Relaxed structures from a DFT study of SiHF2 adsorbed on Co/Si-terminated CoSi(100)

They can include metastable forms and reference structures, such as a clean host or a free molecule. Learned potentials proposed many of the starting structures, and made any amorphous part.

A slab (Co48F2HSi49), relaxed in rev-vdW-DF2 with the first 48 atoms held:
100
Lattice="12.4992 0 0 -3.1248 9.3744 0 0 0 22.5" pbc="T T F"
Co 0 2.219 6
Co 6.25 2.219 6
Co 3.125 5.344 6
Co 9.374 5.344 6
Co 0 8.469 6
Co 6.25 8.469 6
Si 0.983 0 6.055
Si 7.232 0 6.055
Si 4.107 3.125 6.055
Si 10.357 3.125 6.055
Si 0.983 6.25 6.055
Si 7.232 6.25 6.055
Si 4.687 0.58 6.874
Si 10.937 0.58 6.874
Co 2.468 1.562 6.929
Co 8.718 1.562 6.929
Si 1.562 3.704 6.874
Si 7.812 3.704 6.874
Co -0.657 4.687 6.929
Co 5.593 4.687 6.929
Si -1.562 6.829 6.874
Si 4.687 6.829 6.874
Co 2.468 7.812 6.929
Co 8.718 7.812 6.929
Co 4.687 2.468 8.21
Co 10.937 2.468 8.21
Co 1.562 5.593 8.21
Co 7.812 5.593 8.21
Co -1.562 8.718 8.21
Co 4.687 8.718 8.21
Si 0.58 1.562 8.264
Si 6.829 1.562 8.264
Si 3.704 4.687 8.264
Si 9.954 4.687 8.264
Si 0.58 7.812 8.264
Si 6.829 7.812 8.264
Co 5.344 0 9.139
Co 11.594 0 9.139
Si 3.125 0.983 9.084
Si 9.374 0.983 9.084
Co 2.219 3.125 9.139
Co 8.469 3.125 9.139
Si 0 4.107 9.084
Si 6.25 4.107 9.084
Co -0.906 6.25 9.139
Co 5.344 6.25 9.139
Si 3.125 7.232 9.084
Si 9.374 7.232 9.084
Co 0.012 2.219 10.425
Co 6.268 2.232 10.433
Co 3.135 5.338 10.422
Co 9.369 5.335 10.444
Co 0.01 8.462 10.423
Co 6.258 8.46 10.423
Si 7.231 0.006 10.478
Si 4.106 3.129 10.491
Si 10.358 3.127 10.498
Si 0.985 6.242 10.494
Si 7.233 6.238 10.515
Si -2.143 9.373 10.49
Si 4.691 0.558 11.302
Si 10.947 0.585 11.285
Co 2.48 1.534 11.31
Co 8.734 1.54 11.3
Si 1.574 3.695 11.304
Si 7.835 3.718 11.307
Co -0.633 4.661 11.313
Co 5.609 4.69 11.34
Si -1.552 6.816 11.298
Si 4.69 6.816 11.308
Co 2.484 7.782 11.303
Co 8.736 7.773 11.324
Co 4.71 2.46 12.595
Co 10.984 2.494 12.619
Co 1.629 5.616 12.623
Co -1.509 8.741 12.603
Co 4.708 8.731 12.591
Si 6.819 7.858 12.735
Si 6.867 1.511 12.84
Co 7.878 5.645 12.788
Si 0.613 7.799 12.836
Si 0.612 1.549 12.857
Si 3.741 4.665 12.87
Si 10.007 4.658 12.868
Co 2.218 3.071 13.402
Co 8.445 3.077 13.401
Si 6.3 3.945 13.396
Co -0.89 6.197 13.397
Co 2.213 9.308 13.42
Co 8.456 9.331 13.372
Si 3.211 0.933 13.478
Si 9.463 0.948 13.458
Si 0.108 4.071 13.477
Co 5.391 6.162 13.516
Si 3.216 7.194 13.465
Si 9.516 7.201 13.467
Si 7.095 6.052 14.937
H 5.368 6.281 15.085
F 7.543 7.352 15.797
F 7.352 4.903 16.043

A slab (Co48F2HSi49), relaxed in rev-vdW-DF2 with the first 48 atoms held:
100
Lattice="12.4992 0 0 -3.1248 9.3744 0 0 0 22.5" pbc="T T F"
Co 0 2.219 6
Co 6.25 2.219 6
Co 3.125 5.344 6
Co 9.374 5.344 6
Co 0 8.469 6
Co 6.25 8.469 6
Si 0.983 0 6.055
Si 7.232 0 6.055
Si 4.107 3.125 6.055
Si 10.357 3.125 6.055
Si 0.983 6.25 6.055
Si 7.232 6.25 6.055
Si 4.687 0.58 6.874
Si 10.937 0.58 6.874
Co 2.468 1.562 6.929
Co 8.718 1.562 6.929
Si 1.562 3.704 6.874
Si 7.812 3.704 6.874
Co -0.657 4.687 6.929
Co 5.593 4.687 6.929
Si -1.562 6.829 6.874
Si 4.687 6.829 6.874
Co 2.468 7.812 6.929
Co 8.718 7.812 6.929
Co 4.687 2.468 8.21
Co 10.937 2.468 8.21
Co 1.562 5.593 8.21
Co 7.812 5.593 8.21
Co -1.562 8.718 8.21
Co 4.687 8.718 8.21
Si 0.58 1.562 8.264
Si 6.829 1.562 8.264
Si 3.704 4.687 8.264
Si 9.954 4.687 8.264
Si 0.58 7.812 8.264
Si 6.829 7.812 8.264
Co 5.344 0 9.139
Co 11.594 0 9.139
Si 3.125 0.983 9.084
Si 9.374 0.983 9.084
Co 2.219 3.125 9.139
Co 8.469 3.125 9.139
Si 0 4.107 9.084
Si 6.25 4.107 9.084
Co -0.906 6.25 9.139
Co 5.344 6.25 9.139
Si 3.125 7.232 9.084
Si 9.374 7.232 9.084
Co 0.014 2.21 10.419
Co 6.263 2.218 10.423
Co 3.141 5.341 10.43
Co 9.367 5.335 10.442
Co 0.008 8.465 10.421
Co 6.261 8.474 10.44
Si 0.979 -0.001 10.492
Si 7.236 0.009 10.505
Si 4.106 3.122 10.482
Si 10.361 3.118 10.482
Si 7.232 6.248 10.511
Si 0.986 6.252 10.485
Si 4.694 0.559 11.299
Si 10.943 0.565 11.305
Co 2.484 1.534 11.311
Si 1.571 3.69 11.301
Si 7.821 3.722 11.305
Co -0.621 4.659 11.287
Co 5.62 4.676 11.286
Si -1.56 6.825 11.292
Si 4.691 6.83 11.308
Co 2.487 7.785 11.306
Co 8.723 7.77 11.336
Co 8.714 1.579 11.357
Co 4.711 2.468 12.595
Co 10.99 2.481 12.596
Co 1.601 5.616 12.601
Co -1.516 8.742 12.603
Co 4.736 8.743 12.635
Si 0.611 1.549 12.844
Si 10.037 4.636 12.751
Si 3.711 4.68 12.825
Co 7.879 5.573 12.805
Si 0.608 7.797 12.844
Si 6.86 1.529 12.87
Si 6.862 7.793 12.878
Co 2.212 3.071 13.406
Si 6.21 4.011 13.375
Co -0.911 6.195 13.378
Co 5.322 6.185 13.413
Co 2.209 9.318 13.406
Co 8.462 9.337 13.408
Si 3.213 0.933 13.478
Si 9.476 0.952 13.492
Co 8.47 3.079 13.531
Si 0.098 4.07 13.469
Si 3.212 7.197 13.469
Si 9.485 7.222 13.482
Si 8.259 4.775 14.958
H 8.558 3.049 15.098
F 9.502 5.275 15.863
F 7.062 4.919 16.037

A slab (Co48F2HSi49), relaxed in rev-vdW-DF2 with the first 48 atoms held:
100
Lattice="12.4992 0 0 -3.1248 9.3744 0 0 0 22.5" pbc="T T F"
Co 0 2.219 6
Co 6.25 2.219 6
Co 3.125 5.344 6
Co 9.374 5.344 6
Co 0 8.469 6
Co 6.25 8.469 6
Si 0.983 0 6.055
Si 7.232 0 6.055
Si 4.107 3.125 6.055
Si 10.357 3.125 6.055
Si 0.983 6.25 6.055
Si 7.232 6.25 6.055
Si 4.687 0.58 6.874
Si 10.937 0.58 6.874
Co 2.468 1.562 6.929
Co 8.718 1.562 6.929
Si 1.562 3.704 6.874
Si 7.812 3.704 6.874
Co -0.657 4.687 6.929
Co 5.593 4.687 6.929
Si -1.562 6.829 6.874
Si 4.687 6.829 6.874
Co 2.468 7.812 6.929
Co 8.718 7.812 6.929
Co 4.687 2.468 8.21
Co 10.937 2.468 8.21
Co 1.562 5.593 8.21
Co 7.812 5.593 8.21
Co -1.562 8.718 8.21
Co 4.687 8.718 8.21
Si 0.58 1.562 8.264
Si 6.829 1.562 8.264
Si 3.704 4.687 8.264
Si 9.954 4.687 8.264
Si 0.58 7.812 8.264
Si 6.829 7.812 8.264
Co 5.344 0 9.139
Co 11.594 0 9.139
Si 3.125 0.983 9.084
Si 9.374 0.983 9.084
Co 2.219 3.125 9.139
Co 8.469 3.125 9.139
Si 0 4.107 9.084
Si 6.25 4.107 9.084
Co -0.906 6.25 9.139
Co 5.344 6.25 9.139
Si 3.125 7.232 9.084
Si 9.374 7.232 9.084
Co 0.016 2.241 10.431
Co 6.265 2.219 10.424
Co 3.137 5.338 10.419
Co 9.389 5.34 10.426
Co 0.016 8.464 10.422
Co 6.257 8.462 10.424
Si 0.985 0.005 10.476
Si 4.113 3.124 10.489
Si 10.36 3.137 10.506
Si 0.98 6.248 10.5
Si 7.231 6.244 10.491
Si 4.108 9.372 10.493
Si 4.701 0.567 11.298
Si 10.936 0.569 11.298
Co 2.489 1.532 11.305
Co 8.733 1.537 11.309
Si 1.587 3.693 11.303
Si 7.821 3.696 11.304
Co 5.609 4.661 11.313
Si -1.555 6.831 11.302
Si 4.689 6.815 11.304
Co 2.487 7.784 11.305
Co 8.724 7.793 11.296
Co -0.655 4.692 11.411
Co 4.743 2.484 12.603
Co 10.983 2.459 12.607
Co 1.589 5.589 12.601
Co 7.86 5.621 12.614
Co -1.528 8.739 12.581
Co 4.726 8.732 12.612
Si 0.616 1.516 12.834
Si 6.865 1.543 12.848
Si 3.726 4.67 12.85
Si 0.611 7.792 12.844
Si 6.846 7.795 12.836
Si 9.978 4.673 12.855
Co 2.258 3.032 13.393
Co 8.462 3.077 13.406
Co 5.331 6.193 13.411
Si 9.437 7.215 13.442
Co 2.215 9.318 13.4
Co 8.457 9.312 13.412
Si 3.235 0.919 13.461
Si 9.461 0.942 13.474
Si 0.136 3.937 13.529
Si 6.349 4.069 13.469
Co -0.922 6.249 13.535
Si 3.204 7.181 13.469
H -0.879 6.761 15.022
Si -0.485 5.156 15.418
F 10.832 4.662 16.381
F 0.736 5.456 16.413
